Relaxed structures: Cmcm CaAg(001) on Cmcm ZrGe2(010)

2 cells of CaAg(001) on 3 of ZrGe2(010), with [100] along [100]; the film is strained by +0.1% and −4.3% in the plane and +2.1% along its normal. The learned potential PET-MAD placed the film on the substrate, for up to three pairs of terminations. DFT then relaxed up to 6 Å on each side of the interface, with the rest of the substrate held and the rest of the film rigid, and the same atoms of each slab alone.

The interface (10 Ag, 10 Ca, 24 Ge and 12 Zr atoms), relaxed in r2SCAN+rVV10:
56
Lattice="0 3.81 0 -11.287 0 0 0 0 38.4" pbc="T T F"
Ge -10.346 1.902 6.994
Ge -6.584 1.902 6.994
Ge -2.821 1.902 6.994
Zr -8.467 3.808 7.09
Zr -4.705 3.808 7.09
Zr -0.943 3.808 7.09
Ge -8.467 1.903 9.116
Ge -4.705 1.903 9.116
Ge -0.942 1.903 9.116
Zr -10.347 3.807 9.919
Zr -6.585 3.807 9.919
Zr -2.822 3.807 9.919
Ge -8.465 0 12.081
Ge -4.703 0 12.081
Ge -0.941 0 12.081
Ge -10.346 1.905 12.071
Ge -6.584 1.905 12.071
Ge -2.822 1.905 12.071
Zr -8.465 1.905 14.259
Zr -4.703 1.905 14.259
Zr -0.941 1.905 14.259
Ge -10.346 0 14.985
Ge -6.584 0 14.985
Ge -2.822 0 14.985
Ge -8.459 0 16.748
Ge -4.71 0 16.742
Ge -0.938 0 16.764
Zr -2.836 1.905 17.424
Zr -10.338 1.905 17.459
Zr -6.58 1.905 17.469
Ge -2.793 0.001 19.606
Ge -4.639 1.906 19.644
Ge -10.33 0.001 19.724
Ge -6.589 0.002 19.697
Ge -8.514 1.906 19.657
Ge -0.933 1.907 19.725
Ag -4.243 0.002 21.864
Ag -9.841 1.907 22.009
Ca -6.685 1.908 22.033
Ca -1.046 0.002 22.084
Ag -5.911 0.005 24.339
Ca -3.537 1.905 24.309
Ca -9.148 0 24.37
Ag -0.274 1.91 24.377
Ca -1.141 0.019 26.735
Ag -9.974 1.889 26.735
Ca -6.784 1.924 26.735
Ag -4.33 3.793 26.735
Ag -6.037 0.007 29.098
Ca -3.555 1.901 29.092
Ag -0.394 1.912 29.098
Ca -9.198 3.806 29.092
Ca -1.092 0.003 31.419
Ag -9.892 1.903 31.379
Ca -6.735 1.908 31.419
Ag -4.248 3.808 31.379

The strained slab of Cmcm CaAg(001) alone (10 Ag and 10 Ca atoms), relaxed in r2SCAN+rVV10:
20
Lattice="0 3.81 0 -11.287 0 0 0 0 22.4" pbc="T T F"
Ag -4.196 0.003 6.55
Ca -1.023 0.006 6.505
Ag -9.839 1.908 6.55
Ca -6.667 1.91 6.505
Ca -9.139 0.001 8.838
Ag -5.961 0.007 8.823
Ca -3.495 1.905 8.838
Ag -0.317 1.912 8.823
Ca -1.086 0.021 11.2
Ag -9.919 1.891 11.2
Ca -6.729 1.926 11.2
Ag -4.276 3.796 11.2
Ag -5.983 0.009 13.563
Ca -3.5 1.903 13.558
Ag -0.339 1.914 13.563
Ca -9.144 3.808 13.558
Ag -4.194 0 15.845
Ag -9.837 1.905 15.845
Ca -1.037 0.005 15.884
Ca -6.68 1.91 15.884

The interface (10 Ag, 10 Ca, 24 Ge and 12 Zr atoms), relaxed in r2SCAN+rVV10:
56
Lattice="0 3.81 0 -11.287 0 0 0 0 38.4" pbc="T T F"
Ge -8.466 1.904 6.7
Ge -4.704 1.904 6.7
Ge -0.941 1.904 6.7
Zr -10.349 3.809 7.377
Zr -6.587 3.809 7.377
Zr -2.824 3.809 7.377
Ge -8.463 0 9.54
Ge -4.701 0 9.54
Ge -0.939 0 9.54
Ge -10.344 1.905 9.525
Ge -6.582 1.905 9.525
Ge -2.819 1.905 9.525
Zr -8.465 1.905 11.733
Zr -4.703 1.905 11.733
Zr -0.941 1.905 11.733
Ge -10.346 0 12.459
Ge -6.584 0 12.459
Ge -2.822 0 12.459
Ge -8.465 0 14.206
Ge -4.703 0 14.206
Ge -0.941 0 14.206
Zr -10.346 1.905 14.931
Zr -6.584 1.905 14.931
Zr -2.822 1.905 14.931
Ge -10.33 0 17.144
Ge -6.582 0 17.131
Ge -2.833 0 17.128
Ge -8.46 1.905 17.127
Ge -4.699 1.905 17.134
Ge -0.943 1.905 17.164
Zr -8.46 0.001 19.288
Zr -4.711 0 19.312
Zr -0.923 0.001 19.327
Ge -2.84 1.905 19.984
Ge -6.598 1.906 20.146
Ge -10.307 1.906 20.296
Ag -4.583 1.906 22.064
Ag -10.214 0.001 22.16
Ca -7.055 0.001 22.405
Ca -1.319 1.908 22.456
Ca -9.462 1.904 24.612
Ag -6.207 1.909 24.641
Ca -3.828 3.81 24.573
Ag -0.563 0.004 24.678
Ca -7.065 0.018 27.021
Ag -4.611 1.887 27.021
Ca -1.421 1.923 27.021
Ag -10.255 3.792 27.021
Ag -0.675 0.005 29.385
Ca -9.479 1.899 29.379
Ag -6.318 1.91 29.385
Ca -3.836 3.804 29.379
Ca -7.016 0.002 31.706
Ag -4.529 1.902 31.666
Ca -1.373 1.907 31.706
Ag -10.173 3.807 31.666

The interface (10 Ag, 10 Ca, 24 Ge and 12 Zr atoms), relaxed in r2SCAN+rVV10:
56
Lattice="0 3.81 0 -11.287 0 0 0 0 38.4" pbc="T T F"
Ge -8.463 0.004 6.792
Ge -4.7 0.004 6.792
Ge -0.938 0.004 6.792
Ge -10.348 1.903 6.768
Ge -6.585 1.903 6.768
Ge -2.823 1.903 6.768
Zr -8.467 1.9 9.079
Zr -4.705 1.9 9.079
Zr -0.943 1.9 9.079
Ge -10.348 3.805 9.568
Ge -6.586 3.805 9.568
Ge -2.823 3.805 9.568
Ge -8.465 0 11.421
Ge -4.703 0 11.421
Ge -0.941 0 11.421
Zr -10.346 1.905 12.146
Zr -6.584 1.905 12.146
Zr -2.822 1.905 12.146
Ge -10.346 0 14.325
Ge -6.584 0 14.325
Ge -2.822 0 14.325
Ge -8.465 1.905 14.335
Ge -4.703 1.905 14.335
Ge -0.941 1.905 14.335
Zr -8.454 0 16.505
Zr -4.717 0 16.529
Zr -0.94 0 16.482
Ge -10.338 1.905 17.316
Ge -2.764 1.905 17.314
Ge -6.636 1.905 17.404
Ge -4.653 1.907 19.103
Zr -10.551 0 19.317
Zr -2.683 0.002 19.389
Ge -8.558 1.907 19.473
Zr -6.569 0.002 19.655
Ge -0.937 1.907 20.414
Ag -6.97 1.928 22.056
Ca -3.893 1.912 22.121
Ag -1.33 0.005 22.218
Ca -9.364 0.034 22.273
Ca -6.241 0.018 24.507
Ag -3.063 0.015 24.504
Ag -8.65 1.933 24.539
Ca -0.633 1.916 24.534
Ca -9.521 0.036 26.909
Ag -1.424 0 26.909
Ag -7.067 1.905 26.909
Ca -3.877 1.941 26.909
Ca -6.292 0.012 29.267
Ag -3.131 0.023 29.272
Ag -8.774 1.928 29.272
Ca -0.648 1.917 29.267
Ca -9.472 0.019 31.593
Ag -1.342 0.014 31.554
Ag -6.985 1.919 31.554
Ca -3.829 1.924 31.593
